Relaxed structures from a DFT study of Mg on Ga's site at the threading mixed (a+c) dislocation in GaN (P63mc)

They can include metastable forms and reference structures, such as a clean host or a free molecule. Learned potentials proposed many of the starting structures, and made any amorphous part.

The defect in the dipole's cell (Ga335MgN336, charge -1), relaxed in r2SCAN:
672
Lattice="19.2073 -19.3712 2.4399 18.9034 19.3712 -3.2153 0 0 10.3674" pbc="T T T"
N 16.962 11.995 -1.863
N 21.711 9.216 -1.774
N 20.174 11.985 -1.754
N 23.34 11.996 -1.791
N 15.489 14.846 -1.784
Ga 13.681 10.174 -1.557
N 18.736 14.77 -1.647
N 21.928 14.763 -1.631
Ga 28.042 7.449 -1.508
Ga 26.451 10.162 -1.371
N 20.634 17.536 -1.426
N 17.458 17.572 -1.436
Ga 16.893 10.123 -1.275
Ga 15.341 12.953 -1.316
Ga 24.912 7.425 -1.202
Ga 23.299 10.159 -1.178
Ga 24.939 12.915 -1.183
Ga 26.619 4.717 -1.128
Ga 18.547 7.353 -1.14
Ga 21.757 7.389 -1.085
Ga 20.114 10.135 -1.147
Ga 18.574 12.9 -1.124
Ga 21.775 12.907 -1.086
Ga 17.144 15.696 -0.994
Ga 20.334 4.614 -0.913
Ga 23.509 4.648 -0.939
Ga 20.36 15.672 -0.932
Ga 28.59 2.087 -0.799
Ga 25.458 1.913 -0.698
Ga 19.081 18.449 -0.709
Ga 35.343 0.982 -0.625
Ga 32.205 1.266 -0.621
Ga 19.141 1.824 -0.624
Ga 22.301 1.866 -0.634
Ga 30.32 -0.514 -0.505
N 32.567 4.786 -0.37
Ga 24.223 -0.891 -0.328
Ga 27.368 -0.81 -0.347
N 7.08 4.639 -0.28
Ga 12.851 0.537 -0.127
Ga 34.169 3.787 -0.115
N 10.355 4.573 -0.112
N 8.861 7.391 -0.064
Ga 26.229 -3.634 0.009
Ga 9.883 0.84 0.031
Ga 6.734 0.911 0.04
Ga 3.57 0.919 0.053
N 10.523 10.197 0.094
N 31.397 -4.366 0.203
N 12.121 7.319 0.22
Ga 16.794 -3.799 0.318
Ga 29.543 -3.584 0.265
Ga 5.445 3.695 0.264
Ga 8.655 3.664 0.332
N 29.556 4.796 0.268
N 13.723 4.404 0.409
N 27.981 7.47 0.433
N 13.727 10.173 0.418
Ga 7.211 6.469 0.453
Ga 11.928 3.576 0.559
Ga 10.429 6.414 0.64
N 15.33 7.281 0.592
N 26.407 10.183 0.573
Ga 31.303 -6.26 0.718
N 12.204 -4.772 0.727
Ga 31.19 4.066 0.717
N 24.891 7.419 0.744
N 16.919 10.124 0.692
N 15.38 12.969 0.655
Ga 15.399 -6.587 0.835
N 26.593 4.691 0.814
N 18.565 7.332 0.823
N 20.116 10.136 0.811
N 23.279 10.168 0.772
N 18.577 12.918 0.837
N 24.897 12.946 0.765
N 10.644 -7.436 0.885
N 17.127 4.504 0.927
Ga 29.608 6.601 0.885
N 21.759 7.376 0.869
Ga 12.084 9.208 0.865
N 21.753 12.929 0.867
N 33.483 -1.663 1.004
N 20.36 4.582 1.047
N 23.521 4.624 1.012
Ga 13.674 6.292 1.019
N 17.14 15.729 0.969
N 20.331 15.705 1.024
Ga 13.845 -9.27 1.074
Ga 28.019 9.272 1.061
Ga 13.696 12.053 1.074
N 7.552 -7.387 1.236
Ga 13.847 -4.062 1.187
Ga 33.054 -3.564 1.211
N 28.641 2.008 1.152
Ga 15.276 9.177 1.189
N 19.045 18.494 1.246
Ga 12.277 -6.584 1.336
N 9.227 -4.667 1.268
N 35.355 1.029 1.334
N 32.228 1.348 1.318
N 19.166 1.78 1.335
N 22.329 1.835 1.323
N 25.489 1.878 1.26
Ga 26.502 6.533 1.313
Ga 24.878 9.25 1.341
N 30.294 -0.534 1.426
N 16.009 1.636 1.352
Ga 28.195 3.835 1.405
Ga 16.951 6.402 1.404
Ga 18.508 9.203 1.405
Ga 16.93 11.987 1.355
Ga 23.34 11.993 1.442
Ga 15.443 14.808 1.4
Ga 10.693 -9.24 1.5
N 6.162 -4.608 1.497
Ga 20.188 6.452 1.549
Ga 23.37 6.481 1.519
Ga 21.715 9.227 1.456
Ga 20.156 11.979 1.472
N 11.202 -1.987 1.564
N 24.238 -0.924 1.626
N 27.365 -0.848 1.603
Ga 15.6 3.512 1.584
Ga 18.704 14.747 1.567
Ga 21.905 14.747 1.596
N 8.059 -1.851 1.684
N 14.763 -1.368 1.704
N 17.902 -1.058 1.722
N 21.079 -0.965 1.66
Ga 35.132 -0.865 1.743
Ga 18.808 3.653 1.743
Ga 25.135 3.734 1.679
Ga 9.165 -6.505 1.78
N 4.898 -1.832 1.762
N 12.832 0.567 1.803
Ga 21.996 3.699 1.767
N 34.143 3.87 1.819
Ga 17.425 17.534 1.786
Ga 20.601 17.513 1.8
Ga 10.832 -3.824 1.85
N 23.026 -3.712 1.938
Ga 32.115 -0.591 1.873
N 19.871 -3.75 2.019
N 26.227 -3.675 1.968
N 3.595 0.942 2.008
N 6.758 0.938 1.995
N 9.897 0.88 1.983
Ga 23.967 0.95 2.041
Ga 27.149 1.033 1.979
Ga 30.345 1.443 2.015
N 23.071 -14.725 2.125
Ga 7.767 -3.71 2.135
Ga 17.669 0.83 2.103
Ga 20.805 0.91 2.076
Ga 33.843 2.013 2.126
N 19.903 -14.718 2.194
N 21.622 -6.488 2.187
N 24.815 -6.462 2.165
N 29.477 -3.555 2.19
Ga 14.654 0.577 2.249
N 5.469 3.717 2.222
N 21.631 -11.98 2.271
N 24.828 -11.97 2.252
N 23.269 -9.226 2.259
N 26.486 -9.202 2.316
N 28.056 -6.407 2.31
N 16.77 -3.883 2.255
Ga 4.631 -3.692 2.256
Ga 29.037 -1.669 2.342
N 8.685 3.697 2.294
N 16.785 -14.652 2.388
N 18.476 -11.966 2.435
N 20.093 -9.246 2.36
N 18.474 -6.538 2.373
Ga 19.555 -1.884 2.438
Ga 22.716 -1.841 2.378
Ga 25.88 -1.793 2.367
Ga 12.879 -1.4 2.406
Ga 9.706 -1.004 2.386
N 7.23 6.483 2.413
Ga 19.61 -18.45 2.527
Ga 16.392 -2.036 2.533
Ga 3.347 -0.925 2.491
Ga 6.521 -0.932 2.452
N 11.959 3.594 2.516
N 31.069 3.773 2.534
N 16.938 -9.255 2.621
N 10.464 6.428 2.607
Ga 21.477 -15.684 2.726
N 31.35 -6.319 2.705
Ga 21.491 -4.623 2.686
Ga 24.665 -4.585 2.657
Ga 11.563 1.699 2.714
Ga 2.043 1.845 2.735
Ga 5.212 1.849 2.712
Ga 8.385 1.817 2.726
Ga 18.339 -15.673 2.84
N 15.335 -11.934 2.756
Ga 23.24 -7.371 2.84
N 15.34 -6.56 2.774
Ga 27.91 -4.502 2.779
N 29.545 6.543 2.823
N 12.119 9.195 2.838
Ga 20.064 -12.918 2.943
Ga 23.224 -12.908 2.853
Ga 21.699 -10.153 2.938
Ga 24.877 -10.125 2.909
Ga 26.447 -7.327 2.893
Ga 18.389 -4.684 2.858
Ga 7.099 4.612 2.942
Ga 32.674 4.689 2.875
Ga 28.087 -10.113 3.033
N 13.787 -9.239 3.014
Ga 20.09 -7.41 2.95
N 13.728 -3.781 3.005
N 13.737 6.296 2.998
N 27.97 9.245 3.002
N 13.731 12.063 3.039
Ga 18.554 -10.162 3.12
Ga 29.684 -7.276 3.133
Ga 10.36 4.533 3.101
Ga 16.939 -12.884 3.181
N 12.203 -11.894 3.203
Ga 16.97 -7.44 3.237
N 33.116 -3.534 3.204
Ga 8.849 7.378 3.153
N 15.312 9.17 3.16
N 12.215 -6.528 3.275
Ga 15.319 -4.722 3.33
N 28.096 3.748 3.343
N 26.446 6.491 3.257
N 24.852 9.234 3.288
Ga 10.484 10.192 3.309
N 16.96 11.998 3.322
N 10.637 -9.207 3.441
Ga 31.373 -4.456 3.377
N 16.98 6.379 3.37
Ga 12.081 7.303 3.43
N 18.526 9.196 3.367
N 21.711 9.216 3.409
N 20.175 11.985 3.43
N 23.34 11.995 3.392
N 15.515 14.849 3.38
Ga 15.414 -10.143 3.451
N 15.54 3.519 3.523
Ga 29.701 4.745 3.512
N 20.179 6.427 3.506
N 23.336 6.45 3.469
N 18.747 14.769 3.53
Ga 13.83 -12.804 3.6
N 25.066 3.684 3.626
Ga 13.763 4.423 3.646
Ga 13.681 10.172 3.635
N 21.931 14.762 3.551
Ga 13.84 -7.445 3.672
N 9.106 -6.464 3.724
N 35.104 -0.818 3.697
N 18.767 3.621 3.702
N 21.944 3.656 3.721
Ga 28.042 7.448 3.676
N 17.462 17.578 3.748
N 10.737 -3.741 3.785
N 32.08 -0.568 3.813
Ga 15.297 7.295 3.803
Ga 26.451 10.162 3.813
N 20.636 17.537 3.757
Ga 12.266 -10.108 3.872
N 27.077 0.982 3.938
Ga 16.893 10.123 3.91
Ga 15.338 12.952 3.876
Ga 12.352 -4.729 3.973
N 20.749 0.861 4.029
N 23.9 0.898 3.997
N 30.284 1.356 3.954
Ga 18.547 7.353 4.044
Ga 24.912 7.425 3.982
Ga 20.115 10.134 4.037
Ga 23.3 10.159 4.005
Ga 24.94 12.915 4
Ga 10.709 -7.417 4.129
N 7.703 -3.661 4.081
N 17.619 0.788 4.053
N 33.839 2.094 4.074
Ga 17.084 4.557 4.14
Ga 26.619 4.717 4.055
Ga 21.756 7.389 4.099
Ga 18.576 12.9 4.061
Ga 21.776 12.907 4.098
N 4.583 -3.653 4.208
Ga 33.451 -1.749 4.211
N 14.617 0.548 4.182
Ga 23.509 4.649 4.244
Ga 17.185 15.702 4.202
N 22.658 -1.892 4.332
N 25.82 -1.848 4.321
N 28.956 -1.744 4.293
N 12.825 -1.328 4.342
N 9.648 -0.954 4.345
Ga 20.334 4.614 4.271
Ga 20.37 15.672 4.252
N 19.5 -1.939 4.392
N 3.3 -0.883 4.446
N 6.465 -0.885 4.408
Ga 28.587 2.087 4.383
N 19.631 -18.42 4.484
Ga 7.577 -7.387 4.477
Ga 9.256 -4.692 4.511
N 16.388 -2.114 4.483
Ga 22.299 1.866 4.55
Ga 25.454 1.914 4.485
Ga 19.089 18.454 4.476
N 21.434 -4.665 4.638
N 24.623 -4.622 4.615
Ga 35.33 0.97 4.551
Ga 32.198 1.26 4.56
Ga 15.986 1.714 4.574
Ga 19.14 1.824 4.559
N 21.494 -15.661 4.679
Ga 6.154 -4.623 4.732
N 27.873 -4.561 4.737
Ga 30.308 -0.518 4.686
N 11.5 1.78 4.672
N 1.998 1.888 4.689
N 5.169 1.889 4.667
N 8.346 1.863 4.682
N 18.344 -15.642 4.79
N 23.231 -12.893 4.808
N 23.213 -7.39 4.795
N 18.31 -4.741 4.802
Ga 11.15 -2.073 4.797
Ga 27.349 -0.806 4.835
N 32.567 4.785 4.813
N 20.056 -12.902 4.893
N 21.681 -10.152 4.889
N 24.877 -10.126 4.867
N 20.042 -7.43 4.898
N 26.437 -7.35 4.856
Ga 8.027 -1.884 4.911
Ga 14.735 -1.284 4.941
Ga 17.882 -0.996 4.944
Ga 21.056 -0.927 4.887
Ga 24.215 -0.89 4.856
N 7.079 4.637 4.904
N 28.103 -10.123 4.998
Ga 4.868 -1.855 4.989
N 16.911 -12.86 5.123
N 18.517 -10.162 5.065
N 29.699 -7.31 5.101
Ga 12.85 0.537 5.057
Ga 34.167 3.782 5.068
N 10.354 4.572 5.072
N 8.857 7.386 5.12
Ga 18.09 -17.508 5.244
N 16.9 -7.47 5.179
Ga 23.003 -3.679 5.167
Ga 26.197 -3.637 5.196
Ga 9.882 0.84 5.215
Ga 3.567 0.918 5.236
Ga 6.732 0.911 5.224
N 15.201 -4.812 5.268
N 31.232 -4.428 5.29
Ga 19.859 -3.711 5.252
N 10.512 10.182 5.28
Ga 19.953 -14.757 5.428
Ga 23.105 -14.753 5.354
N 15.359 -10.158 5.392
Ga 21.623 -6.462 5.419
Ga 24.799 -6.433 5.391
Ga 29.442 -3.561 5.393
Ga 5.443 3.694 5.448
N 12.12 7.316 5.404
N 13.766 -12.837 5.539
Ga 21.661 -11.992 5.504
Ga 24.838 -11.979 5.477
Ga 23.276 -9.216 5.489
Ga 26.474 -9.193 5.538
Ga 28.019 -6.381 5.532
Ga 16.792 -3.799 5.501
Ga 8.655 3.664 5.515
N 29.556 4.798 5.451
Ga 16.858 -14.709 5.628
Ga 20.12 -9.239 5.597
N 13.766 -7.479 5.613
Ga 18.496 -6.51 5.614
N 13.724 4.403 5.593
Ga 7.209 6.467 5.638
N 27.982 7.471 5.616
N 13.731 10.165 5.605
Ga 18.527 -11.987 5.674
Ga 11.928 3.576 5.743
N 12.204 -10.135 5.811
Ga 10.428 6.414 5.823
N 15.332 7.279 5.776
N 26.407 10.183 5.757
N 15.378 12.975 5.84
Ga 16.986 -9.267 5.863
Ga 31.264 -6.305 5.925
N 12.204 -4.772 5.911
Ga 31.191 4.068 5.9
N 24.891 7.42 5.928
N 16.92 10.124 5.876
N 24.897 12.946 5.949
Ga 15.403 -11.971 5.998
Ga 15.399 -6.587 6.019
N 26.592 4.694 5.997
N 18.565 7.331 6.007
Ga 12.083 9.207 6.045
N 20.117 10.135 5.994
N 23.279 10.167 5.955
N 18.579 12.917 6.021
N 10.644 -7.436 6.068
N 17.127 4.503 6.111
Ga 29.608 6.602 6.068
N 21.759 7.376 6.053
N 21.754 12.928 6.051
N 33.5 -1.613 6.176
N 20.36 4.582 6.231
N 23.519 4.626 6.196
Ga 13.674 6.291 6.203
Ga 28.019 9.273 6.245
Ga 13.669 12.069 6.24
N 17.175 15.731 6.159
N 20.343 15.706 6.208
Ga 13.845 -9.27 6.257
N 28.639 2.014 6.334
Ga 12.273 -11.933 6.446
N 7.552 -7.387 6.42
Ga 13.846 -4.062 6.371
N 25.484 1.883 6.443
Ga 15.275 9.177 6.372
N 19.057 18.498 6.43
Ga 12.277 -6.584 6.519
N 9.227 -4.667 6.451
Ga 33.276 -3.473 6.547
N 35.361 1.047 6.511
N 32.229 1.359 6.499
N 16.009 1.636 6.535
N 19.165 1.78 6.519
N 22.327 1.835 6.507
Ga 26.502 6.534 6.497
Ga 24.878 9.25 6.525
Ga 16.927 11.988 6.536
N 30.291 -0.517 6.612
Ga 28.194 3.84 6.588
Ga 16.951 6.401 6.588
Ga 18.507 9.203 6.589
Ga 21.716 9.226 6.639
Ga 23.341 11.992 6.626
Ga 15.473 14.812 6.616
Ga 10.693 -9.241 6.684
N 6.164 -4.608 6.68
N 11.202 -1.987 6.747
Ga 20.188 6.452 6.732
Ga 23.37 6.481 6.702
Ga 20.157 11.977 6.656
N 21.076 -0.965 6.843
N 24.233 -0.921 6.81
N 27.349 -0.83 6.781
Ga 15.599 3.512 6.767
Ga 18.721 14.745 6.759
Ga 21.912 14.746 6.782
N 8.06 -1.851 6.868
N 4.899 -1.832 6.945
N 14.762 -1.368 6.888
N 17.901 -1.058 6.906
Ga 35.156 -0.834 6.936
Ga 18.808 3.653 6.927
Ga 25.134 3.737 6.863
Ga 9.165 -6.505 6.964
Ga 10.832 -3.824 7.034
N 12.832 0.567 6.987
Ga 21.995 3.699 6.951
N 34.143 3.875 7.002
Ga 17.44 17.538 6.972
Ga 20.608 17.513 6.985
N 23.02 -3.712 7.123
Ga 32.111 -0.573 7.066
N 18.045 -17.456 7.198
N 19.868 -3.751 7.203
N 26.208 -3.669 7.155
N 3.596 0.943 7.192
N 6.758 0.939 7.179
N 9.897 0.88 7.167
Ga 23.966 0.952 7.225
Ga 27.144 1.043 7.164
Ga 30.345 1.457 7.2
N 23.069 -14.726 7.308
N 24.812 -6.461 7.349
Ga 7.768 -3.709 7.318
N 29.414 -3.506 7.3
Ga 17.668 0.83 7.287
Ga 20.804 0.91 7.26
Ga 33.845 2.02 7.311
N 19.9 -14.721 7.377
N 24.827 -11.971 7.436
N 23.267 -9.227 7.443
N 21.62 -6.489 7.371
N 16.769 -3.883 7.439
Ga 4.634 -3.692 7.44
Ga 14.654 0.577 7.432
N 5.47 3.719 7.406
N 21.63 -11.981 7.455
N 20.093 -9.247 7.544
N 26.484 -9.201 7.5
N 28.053 -6.398 7.497
Ga 29.019 -1.654 7.512
N 8.685 3.697 7.478
N 16.783 -14.655 7.571
N 18.475 -11.968 7.618
N 18.473 -6.539 7.557
Ga 19.554 -1.884 7.622
Ga 22.714 -1.84 7.562
Ga 25.876 -1.789 7.551
Ga 12.878 -1.4 7.589
Ga 9.706 -1.004 7.569
Ga 6.522 -0.931 7.636
N 7.232 6.486 7.598
Ga 19.605 -18.452 7.71
Ga 16.391 -2.036 7.716
Ga 3.349 -0.924 7.675
N 11.958 3.594 7.7
N 31.068 3.775 7.717
N 16.937 -9.256 7.805
Ga 24.659 -4.584 7.842
N 10.464 6.429 7.79
Ga 21.475 -15.685 7.909
N 15.335 -11.934 7.94
N 31.337 -6.371 7.868
Ga 21.488 -4.623 7.87
Ga 11.563 1.7 7.898
Ga 2.045 1.847 7.919
Ga 8.385 1.818 7.909
Ga 5.213 1.85 7.896
Ga 18.335 -15.678 8.023
Ga 23.223 -12.908 8.037
Ga 23.239 -7.371 8.024
N 15.34 -6.561 7.957
Ga 18.388 -4.684 8.042
Ga 27.917 -4.481 7.954
N 29.545 6.543 8.007
N 12.12 9.196 8.02
Ga 20.063 -12.92 8.127
Ga 21.698 -10.154 8.122
Ga 24.876 -10.124 8.093
Ga 20.09 -7.411 8.134
Ga 26.449 -7.323 8.075
Ga 7.1 4.615 8.126
Ga 32.674 4.69 8.059
Ga 28.083 -10.118 8.218
N 13.787 -9.239 8.198
N 13.727 -3.782 8.189
N 13.736 6.297 8.181
N 27.97 9.245 8.186
N 13.732 12.061 8.225
Ga 18.553 -10.163 8.304
Ga 29.7 -7.28 8.311
Ga 10.36 4.534 8.285
Ga 8.852 7.383 8.337
N 15.312 9.169 8.345
Ga 16.939 -12.886 8.365
N 12.204 -11.894 8.387
Ga 16.969 -7.44 8.42
N 33.231 -3.461 8.448
N 26.446 6.491 8.441
N 12.215 -6.528 8.459
Ga 15.318 -4.722 8.514
Mg 31.3 -4.35 8.456
N 28.096 3.749 8.526
N 24.852 9.234 8.472
Ga 10.495 10.205 8.49
Ga 15.414 -10.144 8.634
N 10.637 -9.207 8.625
N 16.98 6.378 8.554
Ga 12.081 7.305 8.613
N 18.527 9.195 8.55
N 15.54 3.519 8.707
Ga 29.7 4.746 8.697
N 20.18 6.427 8.689
N 23.337 6.45 8.653
Ga 13.831 -12.804 8.784
N 25.067 3.684 8.81
Ga 13.763 4.423 8.83
Ga 13.84 -7.446 8.856
N 9.106 -6.464 8.907
N 35.135 -0.788 8.885
N 18.767 3.62 8.886
N 21.945 3.656 8.905
N 10.737 -3.741 8.969
N 32.1 -0.558 9
Ga 15.297 7.295 8.986
Ga 12.266 -10.108 9.055
N 27.081 0.982 9.124
N 30.291 1.364 9.14
Ga 12.351 -4.729 9.156
N 17.62 0.788 9.237
N 20.75 0.861 9.213
N 23.903 0.898 9.181
Ga 10.709 -7.418 9.313
N 7.704 -3.661 9.264
N 33.846 2.1 9.26
Ga 17.084 4.557 9.324
N 4.588 -3.653 9.391
Ga 33.492 -1.725 9.405
N 14.617 0.548 9.366
N 22.664 -1.891 9.517
N 25.833 -1.845 9.507
N 28.976 -1.743 9.474
N 12.825 -1.328 9.525
N 9.649 -0.954 9.529
N 19.503 -1.939 9.576
N 3.305 -0.882 9.629
N 6.467 -0.885 9.592
N 19.633 -18.417 9.667
Ga 7.577 -7.387 9.661
Ga 9.256 -4.692 9.695
N 16.389 -2.114 9.667
N 21.442 -4.663 9.822
N 24.644 -4.618 9.803
Ga 15.987 1.714 9.757
N 21.495 -15.66 9.863
Ga 6.157 -4.624 9.916
N 27.942 -4.545 9.936
N 11.501 1.781 9.856
N 2.002 1.89 9.873
N 5.171 1.89 9.851
N 8.347 1.864 9.866
N 18.345 -15.636 9.972
N 23.233 -12.892 9.991
N 23.218 -7.387 9.979
N 26.448 -7.343 10.04
N 18.313 -4.74 9.986
Ga 11.151 -2.073 9.981
N 20.057 -12.9 10.076
N 21.683 -10.151 10.073
N 24.88 -10.123 10.051
N 20.045 -7.429 10.081
Ga 8.028 -1.884 10.094
Ga 14.736 -1.284 10.125
Ga 17.884 -0.996 10.128
Ga 21.06 -0.927 10.07
N 18.518 -10.16 10.249
N 28.109 -10.114 10.185
Ga 4.871 -1.855 10.174
N 16.912 -12.858 10.306
N 29.725 -7.286 10.295
Ga 23.014 -3.679 10.35
Ga 18.095 -17.5 10.429
N 16.901 -7.469 10.363
Ga 19.863 -3.711 10.435
Ga 23.106 -14.751 10.537
N 15.202 -4.812 10.452
Ga 19.954 -14.754 10.611
N 15.36 -10.157 10.575
Ga 21.626 -6.461 10.602
Ga 24.806 -6.431 10.574
N 13.766 -12.836 10.723
Ga 21.662 -11.99 10.688
Ga 24.84 -11.976 10.661
Ga 23.278 -9.214 10.672
Ga 26.477 -9.188 10.721
Ga 28.035 -6.379 10.711
Ga 16.858 -14.706 10.812
Ga 20.122 -9.238 10.78
N 13.767 -7.478 10.796
Ga 18.498 -6.51 10.797
Ga 18.528 -11.986 10.857
N 12.204 -10.134 10.995
Ga 16.987 -9.266 11.047
Ga 15.403 -11.97 11.181
Ga 12.273 -11.933 11.63
N 18.054 -17.447 12.383
